Relaxed structures: amorphous SiO2/HfO2 with an oxide layer of 50% Pb and 50% Zr

Each slab has the added oxide between SiO2 below and HfO2 above. Learned potentials melted, quenched and relaxed it. DFT then relaxed only its middle, for up to 12 steps.

A slab (Hf24O108Pb4Si24Zr4), relaxed in r2SCAN:
164
Lattice="10.5 0 0 0 10.5 0 0 0 30" pbc="T T F"
O 7.487 4.775 5.458
O 4.785 4.361 5.567
O 6.222 2.207 5.73
O 2.153 3.563 5.927
O 9.976 4.324 5.891
O 9.567 6.902 5.923
Si 6.265 3.812 6.016
O 1.538 8.068 6.143
O 0.274 1.742 6.217
Si 8.825 5.439 6.221
O 9.984 9.557 6.312
O 6.051 10.086 6.29
O 8.296 1.01 6.384
Si 3.409 4.463 6.45
Si 0.625 3.317 6.461
O 2.889 5.972 6.472
O 4.306 8.141 6.547
Si 6.728 1.001 6.714
Si 10.488 8.053 6.661
Si 9.77 0.587 6.804
Si 2.859 7.511 6.912
Si 5.507 8.925 7.293
O 6.395 3.799 7.637
O 8.242 5.737 7.707
O 6.797 7.999 7.731
O 0.604 3.731 8.016
O 3.838 4.085 7.984
O 6.477 1.127 8.342
O 0.049 7.833 8.313
O 9.853 0.628 8.411
Si 7.15 6.618 8.524
O 2.609 7.785 8.495
Si 5.287 4.387 8.646
O 4.895 9.647 8.612
O 5.663 5.964 8.712
Si 1.271 8.105 9.322
Si 5.402 0.47 9.411
Si 0.456 3.284 9.541
O 1.3 9.681 9.731
Si 0.079 0.286 9.808
O 4.101 1.272 9.879
O 9.398 3.471 9.913
O 7.78 7.023 9.943
O 0.911 1.762 10.024
O 5.31 3.835 10.157
O 1.346 4.351 10.424
O 1.025 7.098 10.568
O 6.27 0.177 10.817
O 9.533 10.266 10.862
Si 0.845 5.663 11.29
Si 9.075 3.902 11.441
Pb 8.24 8.526 11.448
Pb 2.921 1.755 11.615
Si 5.934 3.845 11.636
O 7.511 4.024 11.634
O 9.799 5.345 11.692
O 5.532 2.37 12.24
Si 6.229 0.876 12.306
O 9.691 2.741 12.372
O 5.35 5.035 12.537
O 1.706 5.729 12.615
O 7.715 0.975 12.88
O 5.262 10.483 13.25
Si 9.091 1.675 13.47
O 10.158 0.546 13.812
O 2.81 0.445 14.098
Si 5.039 5.169 14.135
Si 2.17 5.785 14.146
O 3.462 4.829 14.243
O 9.115 7.339 14.445
O 2.624 7.324 14.471
Si 4.31 0.111 14.615
O 5.217 6.761 14.591
O 8.687 2.602 14.724
O 5.874 4.152 15.014
O 1.088 5.219 15.181
Pb 0.987 10.267 15.307
Si 3.961 7.547 15.399
Pb 7.36 8.276 15.376
O 4.341 9.126 15.356
O 4.937 1.202 15.599
Zr 9.709 6.128 15.889
Zr 5.513 2.897 16.584
O 3.509 3.33 16.575
Zr 8.796 2.739 16.7
O 0.363 1.719 16.825
O 7.787 6.606 16.752
O 3.754 6.852 16.806
Zr 1.616 3.477 16.928
O 10.128 4.301 16.909
O 7.248 1.391 16.973
O 7.307 3.992 17.327
O 10.419 7.205 17.272
O 1.903 4.825 18.524
Hf 7.096 5.869 18.508
O 5.327 2.183 18.616
O 5.255 4.806 18.569
O 5.605 7.324 18.622
O 2.069 2.268 18.663
O 2.032 10.244 18.73
O 9.039 10.264 18.713
O 9.049 2.272 18.753
Hf 3.833 6.376 18.818
O 5.47 10.191 18.846
Hf 7.2 0.983 18.948
O 2.066 7.37 18.866
Hf 0.278 1.039 19.011
O 9.017 5.309 19.045
Hf 0.373 6.245 18.983
Hf 3.729 0.935 19.184
O 7.597 7.678 19.888
Hf 5.435 3.613 20.235
Hf 5.712 8.691 20.161
Hf 2.042 8.843 20.237
Hf 2.022 3.631 20.295
Hf 8.95 3.693 20.268
O 0.11 7.757 20.287
Hf 9.017 8.99 20.286
O 7.184 2.449 20.372
O 0.274 2.485 20.447
O 3.897 7.782 20.383
O 3.728 2.418 20.576
O 7.086 4.946 20.614
O 3.684 5.009 20.633
O 0.374 4.982 20.724
O 7.272 10.175 20.714
O 0.303 10.276 20.695
O 3.654 10.253 20.757
O 1.995 3.831 22.367
O 5.498 3.828 22.365
O 8.992 3.83 22.364
O 2 9.081 22.371
O 5.493 9.079 22.364
O 8.994 9.079 22.367
O 1.995 1.108 22.563
O 5.493 1.107 22.564
O 8.995 1.105 22.561
O 1.996 6.359 22.561
O 5.496 6.356 22.559
O 8.996 6.358 22.561
Hf 0.245 5.246 22.849
Hf 3.745 5.244 22.847
Hf 7.244 5.244 22.848
Hf 7.243 10.494 22.849
Hf 0.245 10.495 22.852
Hf 3.744 10.493 22.853
Hf 8.994 2.582 23.949
Hf 5.496 7.831 23.949
Hf 1.995 2.581 23.951
Hf 5.494 2.582 23.952
Hf 1.997 7.83 23.953
Hf 8.995 7.831 23.952
O 0.242 3.878 24.323
O 3.746 3.876 24.323
O 7.245 3.878 24.325
O 0.244 9.127 24.327
O 3.748 9.126 24.329
O 7.242 9.127 24.324
O 0.244 1.436 24.376
O 3.743 1.435 24.378
O 7.245 1.436 24.374
O 0.246 6.685 24.376
O 3.747 6.683 24.374
O 7.246 6.685 24.373

A slab (Hf24O108Pb4Si24Zr4), relaxed in r2SCAN:
164
Lattice="10.5 0 0 0 10.5 0 0 0 29" pbc="T T F"
O 8.751 1.072 5.023
O 0.899 1.515 5.14
O 9.747 3.645 5.231
O 7.981 8.925 5.301
O 6.188 0.344 5.501
O 9.071 6.394 5.507
O 3.649 1.097 5.555
Si 9.928 2.061 5.611
Si 7.746 10.481 5.74
O 7.373 4.471 5.879
Si 8.949 4.845 6.012
Si 2.13 1.106 6.138
Si 8.864 7.868 6.182
O 10.311 8.581 6.261
Si 5.07 1.144 6.353
O 5.533 2.681 6.519
O 1.906 10.106 6.715
Si 6.373 3.944 7.03
O 9.815 1.931 7.24
O 8.029 0.079 7.346
O 2.064 2.247 7.272
O 5.334 5.141 7.371
Si 0.784 9.171 7.398
O 9.45 4.824 7.569
O 8.181 7.773 7.667
O 4.922 0.519 7.853
O 1.421 7.861 8.084
Si 9.256 0.728 8.178
O 7.304 3.575 8.323
O 10.433 10.126 8.41
O 3.167 4.187 8.52
Si 4.35 5.271 8.639
Si 2.384 2.801 8.735
O 3.718 6.763 8.719
Si 8.466 4.614 8.858
Si 7.86 7.52 9.222
O 7.651 5.925 9.328
Si 2.187 7.07 9.259
Si 4.668 0.975 9.361
O 3.191 1.629 9.489
O 1.237 5.786 9.595
O 8.847 1.241 9.659
O 5.647 2.203 9.745
O 1.178 3.136 9.742
O 6.46 8.157 9.734
O 9.464 4.297 10.062
O 5.035 4.804 10.067
O 9.123 8.006 10.132
Si 0.535 4.519 10.313
O 4.625 10.139 10.261
O 2.43 7.875 10.617
Si 5.689 3.486 10.769
Si 5.882 9.246 10.818
O 7.003 10.388 10.865
Si 8.36 0.689 11.124
O 1.74 10.312 11.405
O 7.055 3.888 11.515
Si 9.343 8.482 11.69
O 9.395 10.104 11.728
Si 1.896 8.811 11.812
O 0.734 4.649 11.896
Pb 2.607 1.702 12.079
O 8.07 1.79 12.248
O 5.118 2.783 12.165
O 5.503 8.58 12.216
O 0.377 8.12 12.257
O 8.299 7.771 12.631
Si 6.744 2.628 12.842
Pb 6.556 6.502 12.821
O 2.613 8.548 13.245
Si 0.866 4.538 13.497
O 1.672 3.177 13.811
O 6.194 1.335 13.899
O 1.813 5.847 13.929
O 7.095 3.593 14.138
O 3.244 0.994 14.204
O 9.97 4.55 14.282
Pb 4.808 9.831 14.288
Zr 0.967 8.114 14.438
O 4.424 6.154 15.014
O 0.513 9.939 14.956
O 9.817 7.322 15.14
Si 2.844 5.85 15.252
Hf 2.655 2.429 15.434
O 7.369 6.194 15.383
Hf 8.442 4.365 15.528
Zr 6.442 1.976 15.808
O 8.59 2.201 15.945
O 2.654 4.423 15.928
O 2.162 7.196 15.98
Zr 9.887 0.588 16.088
O 6.32 0.09 16.422
O 0.98 2.006 16.415
O 4.486 2.388 16.377
Hf 5.682 5.762 16.575
O 6.578 4.04 16.678
O 8.651 9.523 16.691
Zr 8.792 7.393 16.759
O 9.093 5.236 17.284
O 6.802 6.954 17.739
O 3.844 5.965 17.813
O 0.068 7.141 17.884
O 10.374 0.455 18.029
O 2.929 0.867 17.993
Hf 2.155 7.359 18.107
O 6.586 1.778 18.202
O 3.551 8.677 18.18
Hf 7.291 10.342 18.246
Hf 4.537 2.131 18.449
Hf 1.184 2.084 18.487
O 2.79 3.314 18.793
O 10.454 3.542 18.96
Hf 10.128 5.472 19.079
O 8.539 8.683 19.134
O 5.984 9.231 19.118
O 5.242 3.772 19.409
O 1.395 8.788 19.494
Hf 3.125 10.051 19.502
Pb 7.525 3.303 19.634
Hf 3.665 4.978 19.555
Hf 6.776 7.526 19.649
O 1.697 5.959 19.675
Hf 10.119 9.809 19.668
O 8.543 0.727 19.948
O 4.653 0.893 20.017
O 8.475 6.169 20.023
O 1.403 0.824 20.09
O 5.101 6.423 20.122
O 3.265 4.81 21.698
O 6.766 4.811 21.696
O 10.273 4.817 21.701
O 3.266 10.062 21.694
O 6.77 10.06 21.694
O 10.265 10.067 21.696
O 3.268 2.088 21.89
O 6.769 2.087 21.89
O 10.268 2.095 21.887
O 3.268 7.337 21.892
O 6.769 7.337 21.891
O 10.27 7.343 21.89
Hf 1.516 0.976 22.176
Hf 5.017 0.974 22.177
Hf 8.52 0.975 22.179
Hf 1.518 6.224 22.184
Hf 5.018 6.224 22.181
Hf 8.52 6.226 22.18
Hf 3.267 3.559 23.281
Hf 6.769 3.559 23.279
Hf 10.269 3.561 23.282
Hf 3.269 8.81 23.278
Hf 6.77 8.81 23.279
Hf 10.269 8.813 23.28
O 1.516 10.105 23.648
O 1.516 2.411 23.705
O 5.019 2.411 23.704
O 8.52 2.412 23.707
O 1.518 4.854 23.661
O 5.016 4.852 23.654
O 8.515 4.853 23.651
O 1.518 7.664 23.708
O 5.019 7.662 23.704
O 8.52 7.662 23.707
O 5.018 10.103 23.65
O 8.516 10.104 23.654

A slab (Hf24O108Pb4Si24Zr4), relaxed in r2SCAN:
164
Lattice="10.5 0 0 0 10.5 0 0 0 30" pbc="T T F"
O 8.5 3.417 5.11
O 6.526 1.433 5.628
Si 7.221 2.867 6.029
O 3.839 0.305 6.198
O 5.876 3.805 6.242
Si 9.366 3.855 6.499
Si 5.399 0.698 6.594
O 0.466 3.497 6.719
O 9.153 5.465 6.652
O 6.089 9.77 6.862
O 1.533 9.385 7.049
Si 2.679 0.043 7.346
O 3.312 3.668 7.342
O 8.234 2.994 7.381
O 7.688 7.738 7.44
O 1.906 1.447 7.577
Si 1.785 3.06 7.644
Si 4.943 3.433 7.553
O 5.182 1.82 7.785
Si 8.811 6.591 7.772
O 10.291 7.312 7.965
Si 6.584 8.789 8.029
Si 1.046 8.331 8.228
O 5.672 4.279 8.733
O 2.461 7.602 8.671
O 5.242 8.067 8.652
O 3.459 9.999 8.692
O 8.081 5.749 8.97
O 1.367 3.552 9.141
O 7.314 9.8 9.078
Si 3.756 8.474 9.223
O 0.505 9.265 9.442
Si 6.838 4.922 9.657
O 3.178 5.01 10.55
O 5.855 5.916 10.511
Si 1.928 3.929 10.648
O 7.55 3.869 10.646
Si 7.571 10.247 10.586
O 7.936 1.296 10.716
O 3.961 8.46 10.829
Si 10.425 9.114 10.974
O 8.782 9.307 11.067
Si 4.581 5.282 11.328
O 2.52 2.569 11.358
O 6.238 9.889 11.414
O 0.693 4.552 11.484
Si 7.936 2.63 11.634
O 0.138 7.678 11.615
O 3.81 0.305 11.803
Si 4.737 9.504 11.813
O 0.45 10.388 11.849
O 5.058 3.859 11.878
Pb 8.646 6.742 11.95
O 9.382 2.889 12.258
Si 3.088 1.572 12.493
O 4.475 6.229 12.6
O 6.86 2.398 12.842
Si 10.405 4.033 12.863
Si 5.482 3.147 13.261
O 4.977 8.765 13.269
Si 0.632 0.124 13.44
O 1.974 1.027 13.532
O 4.199 2.164 13.532
O 9.43 5.204 13.51
O 0.993 3.482 13.845
Si 4.342 7.297 13.751
O 2.784 7.517 13.925
O 7.961 7.519 14.07
O 0.882 9.211 14.141
O 9.906 0.742 14.279
O 5.617 4.058 14.558
Si 1.562 7.976 14.834
O 0.543 6.749 15.024
O 5.166 7.002 15.097
Zr 6.678 8.749 15.265
Zr 8.961 6.319 15.37
O 7.679 10.472 15.456
Pb 2.137 2.804 15.618
Si 9.23 0.434 15.743
O 1.907 0.712 16.413
O 10.488 4.299 16.435
O 7.901 4.967 16.388
O 2.161 8.274 16.352
Zr 5.805 4.218 16.549
O 3.088 5.779 16.456
O 5.13 9.104 16.516
O 9.923 9.674 16.537
O 7.756 7.783 16.593
O 9.445 1.721 16.693
O 7.012 2.675 16.949
Hf 1.155 5.79 16.877
Hf 4.162 7.379 17.047
O 4.415 3.079 17.317
O 9.963 6.839 17.294
Hf 8.87 3.451 17.432
Pb 5.461 1.075 17.742
Zr 1.888 9.905 17.718
O 5.451 5.986 17.832
Hf 9.087 8.533 17.977
O 3.28 8.273 18.708
O 1.461 5.521 18.814
O 3.217 0.417 18.931
O 7.542 9.489 18.884
O 0.265 9.58 18.973
O 10.054 3.734 19.152
O 7.133 4.027 19.201
Pb 3.031 4.128 19.769
Hf 5.983 5.642 19.777
O 9.549 7.395 19.847
Hf 0.038 5.633 20.249
O 4.099 6.233 20.306
O 6.906 7.19 20.364
O 5.286 1.681 20.496
Hf 3.295 7.95 20.723
Hf 6.976 9.066 20.687
Hf 3.385 0.853 20.783
O 8.598 1.791 20.792
O 1.681 1.866 20.755
Hf 6.882 2.832 20.834
Hf 0.112 8.805 20.816
Hf 10.325 2.722 20.902
O 1.413 7.204 20.91
O 4.962 9.491 21.154
O 5.575 4.378 21.308
O 1.359 4.462 21.281
O 9.06 4.5 21.336
O 2.022 9.706 21.269
O 8.806 9.576 21.373
O 3.508 8.364 22.944
O 7.008 8.367 22.949
O 0.009 3.12 22.952
O 3.507 3.112 22.953
O 7.003 3.116 22.956
O 0.008 8.369 22.953
O 0.009 0.396 23.139
O 3.51 0.391 23.147
O 7.01 0.395 23.142
O 0.007 5.646 23.15
O 3.508 5.638 23.14
O 7.009 5.642 23.143
Hf 1.755 4.527 23.435
Hf 5.258 4.523 23.434
Hf 8.759 4.53 23.437
Hf 1.758 9.778 23.431
Hf 5.26 9.777 23.431
Hf 8.759 9.779 23.431
Hf 0.01 1.863 24.533
Hf 3.509 1.861 24.538
Hf 7.009 1.861 24.537
Hf 0.009 7.117 24.538
Hf 3.509 7.111 24.528
Hf 7.009 7.114 24.532
O 1.755 3.155 24.91
O 5.254 3.156 24.913
O 8.761 3.155 24.907
O 1.761 8.406 24.904
O 5.258 8.406 24.902
O 8.758 8.408 24.905
O 1.757 0.713 24.96
O 5.261 0.714 24.959
O 8.76 0.713 24.959
O 1.761 5.965 24.961
O 5.258 5.965 24.955
O 8.756 5.966 24.966

A slab (Hf24O108Pb4Si24Zr4), relaxed in r2SCAN:
164
Lattice="10.5 0 0 0 10.5 0 0 0 29" pbc="T T F"
O 1.021 2.878 5.085
O 8.848 3.365 5.065
O 9.662 0.844 5.216
O 8.934 8.699 5.213
O 3.728 3.622 5.251
O 1.872 5.429 5.272
O 8.555 5.945 5.295
O 6.349 4.383 5.547
O 5.6 1.878 5.553
Si 10.038 2.383 5.605
Si 2.183 3.877 5.681
Si 7.954 4.515 5.811
O 3.03 7.819 5.899
Si 8.817 10.15 5.947
Si 5.149 3.364 5.999
Si 9.135 7.288 6.014
O 4.617 9.996 6.068
O 7.244 10.468 6.064
Si 1.817 6.752 6.227
O 0.26 7.228 6.192
Si 5.798 0.552 6.444
Si 4.233 8.568 6.734
O 5.679 7.827 6.929
O 10.024 2.492 7.233
O 2.139 3.711 7.301
O 8.171 4.303 7.427
O 8.223 7.359 7.373
O 9.385 9.998 7.449
O 4.959 3.397 7.626
O 2.187 6.271 7.738
O 5.723 0.973 8.026
Si 6.803 7.678 8.098
Si 9.48 3.697 8.175
O 3.749 8.803 8.248
O 1.15 9.013 8.246
O 0.044 4.913 8.277
Si 1.66 4.864 8.334
Si 10.202 9.527 8.73
Si 5.374 2.361 8.811
O 6.257 6.451 9.03
O 6.977 8.924 9.121
Si 2.472 8.847 9.201
O 10.402 0.319 9.656
O 6.601 2.966 9.713
O 9.245 3.237 9.674
O 9.443 8.442 9.686
O 2.188 4.625 9.828
O 4.205 2.193 9.935
O 2.763 10.13 10.151
O 2.322 7.611 10.254
Si 7.991 8.763 10.428
O 1.396 2.174 10.492
Si 6.087 6.569 10.636
Si 0.378 0.993 11.008
Si 1.732 3.659 11.03
Si 6.589 3.609 11.21
O 5.983 5.088 11.241
O 4.739 7.264 11.169
O 7.42 7.364 11.167
Si 9.451 3.272 11.268
O 8.081 9.941 11.443
Si 4.128 2.292 11.564
Si 3.196 7.403 11.642
O 0.286 4.185 11.664
O 9.69 1.774 11.751
Si 2.711 10.22 11.773
O 8.058 3.782 11.887
O 3.027 3.443 11.99
O 1.147 0.054 12.083
O 5.596 2.704 12.127
O 3.706 0.898 12.242
O 3.115 8.828 12.456
O 2.488 6.305 12.56
Pb 0.039 6.933 12.741
Pb 7.596 10.264 13.672
O 9.101 8.226 14.084
O 9.297 0.979 14.217
Pb 7.387 6.535 14.152
Pb 2.51 5.029 14.588
O 5.739 7.788 14.617
O 0.368 5.906 14.698
O 0.549 3.208 15.429
Zr 9.968 1.541 15.872
O 3.421 9.832 15.874
O 3.119 6.674 16.063
Zr 4.471 8.196 16.056
Zr 9.644 8.483 16.062
O 8.574 3.201 16.215
Hf 9.947 4.727 16.174
O 8.506 6.489 16.169
O 8.175 9.834 16.179
O 0.503 10.071 16.154
Hf 2.179 10.232 17.401
O 0.65 7.713 17.467
O 1.042 1.573 17.646
O 0.995 4.773 17.631
O 5.974 8.128 17.564
O 6.438 1.338 17.825
O 6.452 4.795 17.8
O 3.518 1.342 17.9
O 8.99 1.26 17.879
O 3.533 4.716 17.944
O 8.959 4.862 18.049
O 3.29 8.398 18.018
Hf 2.336 6.517 18.056
O 8.726 8.31 18.064
Hf 7.635 10.164 18.125
Hf 7.603 3.048 18.152
Hf 7.566 6.515 18.187
Hf 2.383 3.039 18.29
O 0.908 9.948 19.154
Hf 4.972 1.231 19.386
Hf 10.331 1.24 19.409
Zr 5.038 4.804 19.385
Hf 10.294 8.23 19.389
Hf 4.845 8.348 19.427
Hf 10.323 4.816 19.51
O 6.155 9.955 19.503
O 6.114 3.043 19.616
O 6.139 6.598 19.626
O 0.944 3.07 19.701
O 0.964 6.512 19.668
O 8.883 2.999 19.813
O 3.61 6.546 19.787
O 8.926 10.113 19.847
O 3.619 2.999 19.892
O 8.884 6.533 19.867
O 3.707 10.083 19.936
O 4.799 1.295 21.542
O 10.046 1.292 21.523
O 4.797 4.794 21.542
O 10.047 4.787 21.527
O 4.8 8.289 21.541
O 10.047 8.293 21.525
O 2.271 1.291 21.73
O 7.518 1.288 21.726
O 2.273 4.788 21.732
O 7.518 4.79 21.72
O 2.274 8.293 21.731
O 7.519 8.288 21.717
Hf 3.389 3.039 22.028
Hf 8.636 3.04 22.005
Hf 3.39 6.541 22.025
Hf 8.637 6.539 22.005
Hf 3.388 10.042 22.024
Hf 8.636 10.039 22.004
Hf 0.795 1.289 23.113
Hf 6.054 1.287 23.124
Hf 0.799 4.786 23.115
Hf 6.055 4.789 23.121
Hf 0.798 8.29 23.112
Hf 6.056 8.286 23.119
O 1.946 3.037 23.549
O 4.76 3.043 23.501
O 7.203 3.04 23.538
O 10.004 3.039 23.48
O 1.945 6.539 23.541
O 4.759 6.541 23.501
O 7.203 6.539 23.535
O 10.005 6.54 23.479
O 1.944 10.04 23.545
O 4.759 10.042 23.496
O 7.202 10.033 23.538
O 10.003 10.045 23.478

A slab (Hf24O108Pb4Si24Zr4), relaxed in r2SCAN:
164
Lattice="10.5 0 0 0 10.5 0 0 0 30" pbc="T T F"
O 0.013 8.662 5.449
O 0.058 4.29 5.457
O 8.322 10.027 5.528
O 9.067 2.102 5.566
O 1.52 6.485 5.7
O 8.272 7.332 5.723
O 6.614 1.457 5.847
O 2.605 4.09 5.822
O 2.578 8.879 5.789
O 8.034 4.657 5.919
Si 9.26 3.594 6.126
Si 9.034 8.709 6.099
Si 8.101 0.973 6.202
Si 1.323 4.971 6.197
Si 1.286 8.006 6.177
O 4.821 10.1 6.212
O 4.25 2.17 6.306
O 4.728 7.453 6.343
O 4.949 4.838 6.645
Si 3.943 8.838 6.639
Si 5.319 1.043 6.702
Si 3.852 3.66 6.734
Si 8.076 6.075 6.726
Si 5.199 6.271 7.349
O 6.773 6.34 7.61
O 9.481 3.463 7.743
O 9.126 8.83 7.723
O 8.233 0.871 7.825
O 1.112 4.947 7.825
O 9.29 6.03 7.808
O 1.049 8.034 7.79
O 3.565 8.89 8.218
O 5.707 0.946 8.293
O 3.523 3.583 8.295
Si 10.117 4.784 8.447
Si 10.39 8.672 8.726
O 4.507 6.543 8.796
O 0.277 10.248 8.754
Si 7.152 0.854 9.044
O 1.491 1.993 9.071
Si 3.58 7.732 9.402
Si 2.673 3.048 9.614
Si 0.561 0.895 9.786
O 2.22 6.947 9.767
O 7.275 2.234 9.917
O 10.387 5.155 10.01
O 10.201 7.832 10.04
O 7.342 10.094 10.008
O 9.764 1.684 10.324
O 2.224 4.392 10.415
Si 1.388 5.781 10.507
O 4.176 8.328 10.789
O 3.404 2.287 10.889
O 1.247 0.141 11.014
Pb 8.419 7.07 11.049
Si 8.421 2.119 11.052
Si 7.621 9.912 11.632
O 4.602 0.25 11.763
O 8.884 9.047 11.94
O 8.586 3.4 11.989
O 1.313 6.304 12.047
O 7.849 0.977 12.125
O 6.372 9.002 12.126
Si 4.761 9.164 12.056
Si 3.662 1.447 12.279
Pb 6.319 4.065 12.537
Si 1.017 0.011 12.598
O 0.939 8.91 12.93
O 2.399 0.771 13.088
O 9.58 6.695 13.128
Si 0.627 7.318 13.126
O 10.346 0.928 13.211
O 4.341 2.351 13.48
O 4.185 8.752 13.501
O 7.337 5.547 13.689
Zr 9.02 2.362 13.922
O 7.063 2.604 14.193
Pb 2.05 3.504 14.331
Si 8.793 5.769 14.322
O 9.577 4.303 14.578
O 1.055 7.029 14.634
O 6.234 10.466 14.941
O 3.085 5.229 15.161
Hf 5.551 1.771 15.256
Zr 4.834 9.079 15.38
O 5.983 7.349 15.524
O 9.6 1.791 15.699
O 8.75 6.665 15.659
O 3.887 0.529 15.805
Pb 10.381 9.759 15.881
O 5.397 3.869 16.124
Hf 4.727 5.84 16.139
O 3.543 7.662 16.26
O 1.789 2.681 16.402
Zr 1.774 6.566 16.385
O 8.338 9.372 16.695
Zr 9.943 3.265 17.041
Hf 7.508 7.55 16.958
O 6.321 1.736 17.195
O 0.787 4.956 17.181
Hf 2.77 1.098 17.331
O 8.237 4.233 17.268
O 0.984 8.04 17.46
O 1.033 0.148 17.649
O 6 9.131 17.731
O 3.44 5.544 17.832
O 5.971 5.839 17.795
Hf 6.512 3.727 17.866
Hf 7.412 0.163 18.036
O 8.73 1.803 18.206
O 3.545 2.524 18.45
Hf 2.22 3.978 18.408
O 3.502 10.054 18.512
O 8.523 7.085 18.566
O 0.491 2.856 18.79
Hf 1.814 8.994 18.98
O 9.069 9.893 19.189
Hf 4.727 6.089 19.566
Hf 9.985 1.238 19.662
O 3.399 7.683 19.682
Hf 5 9.258 19.718
O 6.423 0.267 19.863
O 6.217 4.271 19.906
O 5.995 7.507 19.871
O 1.128 0.084 20.129
Hf 9.178 8.008 20.078
O 0.64 7.768 20.231
O 2.533 4.595 20.258
O 8.537 1.649 21.125
O 3.553 9.958 21.324
O 0.475 2.222 21.364
O 0.191 5.51 21.59
O 8.424 6.573 21.56
O 8.596 9.403 21.615
O 5.007 5.787 21.676
O 5.911 9.161 21.757
Hf 1.514 3.956 21.922
Hf 6.499 4.268 21.942
Hf 6.941 0.507 22.024
Hf 1.8 0.61 21.957
O 5.804 2.346 22.097
Hf 1.406 7.217 22.179
O 0.948 9.186 22.293
O 2.827 2.506 22.448
Hf 7.078 7.69 22.704
Hf 9.498 2.192 22.867
O 2.442 5.412 22.928
O 8.132 3.687 22.989
Hf 9.287 5.499 23.084
Hf 4.286 9.326 23.16
Hf 9.671 9.47 23.326
O 7.009 5.762 23.391
O 2.99 7.74 23.386
O 8.321 0.648 23.533
O 0.319 0.742 23.478
Hf 4.413 2.097 23.53
O 0.094 3.88 23.51
Hf 4.297 6 23.491
O 10.37 7.159 23.57
O 3.091 0.389 23.69
O 5.605 0.407 23.65
O 5.375 7.712 23.924
O 4.744 4.047 24.005
O 8.137 8.448 24.097

A slab (Hf24O108Pb4Si24Zr4), relaxed in r2SCAN:
164
Lattice="10.5 0 0 0 10.5 0 0 0 29" pbc="T T F"
O 4.976 3.59 5.107
O 7.311 4.863 5.159
O 5.118 6.359 5.168
O 6.064 8.851 5.219
O 5.819 0.955 5.308
O 8.28 0.032 5.44
O 8.697 2.614 5.413
O 0.345 1.408 5.486
O 3.318 1.573 5.585
Si 5.746 4.946 5.624
O 3.46 8.271 5.822
Si 6.719 10.214 5.844
Si 4.845 2.131 5.859
O 9.864 5.05 5.917
Si 5.002 7.804 5.897
Si 9.296 1.217 5.989
Si 8.514 4.124 5.971
Si 1.825 1.175 6.163
O 1.703 10.051 6.169
O 1.164 7.209 6.374
Si 2.095 8.552 6.649
Si 0.31 5.913 6.948
O 5.679 4.941 7.256
O 5.481 2.404 7.369
O 1.847 2.175 7.451
O 7.958 3.794 7.468
O 5.318 7.782 7.497
O 6.62 9.999 7.481
O 9.252 0.925 7.619
O 1.253 4.799 7.681
Si 6.4 3.652 7.94
O 9.771 6.56 7.974
O 2.117 8.838 8.248
Si 1.799 3.466 8.43
Si 5.643 9.071 8.43
O 8.858 8.914 8.648
O 4.357 10.012 8.748
Si 9.167 0.01 8.971
Si 9.291 7.443 9.243
O 2.946 4.024 9.344
Si 2.921 9.681 9.375
O 0.696 2.841 9.503
O 6.572 3.56 9.508
O 0.055 0.266 9.824
O 2.463 0.678 9.759
O 6.079 8.464 9.871
O 8.035 6.845 10.116
O 8.148 0.418 10.192
Si 1.119 1.439 10.235
O 10.479 7.46 10.36
O 5.737 5.782 10.592
Si 6.557 7.175 10.731
O 3.008 8.769 10.685
Si 5.875 4.17 10.816
O 4.49 3.394 11.007
Zr 2.63 4.241 11.351
O 2.905 6.207 11.492
Si 8.634 0.11 11.741
O 1.546 2.062 11.692
Si 2.775 7.754 11.909
Si 10.256 7.854 11.934
O 9.209 9.09 11.886
O 6.654 3.682 12.139
O 6.405 7.521 12.342
O 9.75 1.026 12.518
O 1.283 8.086 12.53
Pb 5.141 1.831 12.622
O 0.917 4.631 12.578
O 7.357 0.441 12.688
O 9.7 6.733 12.957
O 3.906 8.115 13.023
O 3.424 3.533 13.186
Zr 0.411 2.804 13.296
O 8.982 3.273 13.383
Pb 7.688 5.1 13.556
Si 5.263 7.383 13.567
O 5.029 5.802 13.888
Zr 8.383 1.408 14.21
Zr 0.539 5.998 14.376
Hf 3.566 4.644 14.744
O 6.479 2.076 14.754
O 2.479 6.351 14.836
O 1.535 3.915 14.928
O 5.659 8.079 14.986
O 10.29 1.964 15.113
O 8.691 10.153 15.134
O 9.688 4.962 15.484
O 0.272 7.694 15.575
O 4.431 3.363 16.011
Si 5.974 2.889 16.083
O 6.893 4.219 16.11
O 8.017 7.14 16.122
Hf 9.268 8.779 16.286
Pb 2.643 7.956 16.405
Hf 0.416 3.345 16.555
Hf 6.129 7.695 16.918
Hf 8.354 5.257 16.985
O 4.444 6.542 17.17
O 6.167 1.885 17.348
O 1.071 5.108 17.39
O 9.157 3.375 17.582
O 7.73 9.166 17.748
O 0.972 1.828 17.786
O 5.082 9.273 17.816
O 10.427 9.75 17.808
O 6.739 6.138 18.203
Hf 6.487 0.278 18.397
Si 0.92 0.396 18.527
O 9.335 6.031 18.599
O 2.403 10.344 18.784
O 2.698 7.478 19.044
Hf 0.928 5.866 19.198
Hf 4.294 6 19.209
O 8.136 0.77 19.388
Pb 3.659 2.772 19.367
O 2.681 4.85 19.433
Hf 9.151 2.693 19.53
Hf 3.862 9.187 19.524
Hf 9.172 9.235 19.597
O 5.201 0.411 19.902
O 0.118 0.634 19.945
O 7.836 3.989 19.909
Hf 7.807 6.016 19.936
O 0.127 4.115 20.027
O 5.221 4.363 19.969
O 5.154 7.654 20.042
O 0.106 7.803 20.006
O 7.817 7.973 20.132
O 4.026 2.46 21.648
O 9.277 2.456 21.647
O 4.029 5.953 21.643
O 9.276 5.958 21.643
O 4.026 9.469 21.64
O 9.274 9.468 21.639
O 1.302 2.458 21.846
O 6.552 2.455 21.837
O 1.299 5.955 21.84
O 6.55 5.951 21.844
O 1.299 9.46 21.837
O 6.548 9.454 21.84
Hf 0.183 0.708 22.131
Hf 5.433 0.705 22.129
Hf 0.185 4.205 22.135
Hf 5.433 4.202 22.134
Hf 0.186 7.708 22.127
Hf 5.439 7.703 22.13
Hf 2.77 2.456 23.234
Hf 8.017 2.452 23.23
Hf 2.771 5.955 23.226
Hf 8.021 5.952 23.228
Hf 2.77 9.46 23.224
Hf 8.021 9.457 23.226
O 4.059 0.708 23.602
O 9.308 0.705 23.604
O 4.061 4.207 23.606
O 9.309 4.207 23.603
O 1.624 7.708 23.649
O 4.063 7.709 23.596
O 9.313 7.709 23.596
O 1.617 0.705 23.658
O 6.866 0.705 23.655
O 1.62 4.209 23.661
O 6.869 4.2 23.659
O 6.874 7.703 23.655
